Relaxed surfaces of VFe2S4 (P-3m1)

Miller indices refer to the conventional cell with roughly a = 3.6 Å, c = 11.9 Å. A slab's termination, or an adsorbate's site, needn't be the most stable one. Unless it was free, the lattice is the bulk crystal's, which may come from another functional.

A (0001) slab (4 Fe, 8 S and 2 V atoms), relaxed in r2SCAN with the first 6 atoms held:
14
Lattice="3.6149 0 0 0 6.2522 0 0 0 23.3848" pbc="T T F"
S 0 2.143 10.381
S 1.807 5.269 10.381
V 0 0.025 11.692
V 1.807 3.152 11.692
S 1.807 1.034 13.004
S 0 4.16 13.004
S 1.807 1.074 7.275
S 0 4.2 7.275
Fe 0 2.154 8.109
Fe 1.807 5.28 8.109
Fe 1.807 1.023 15.275
Fe 0 4.149 15.275
S 0 2.103 16.109
S 1.807 5.229 16.109
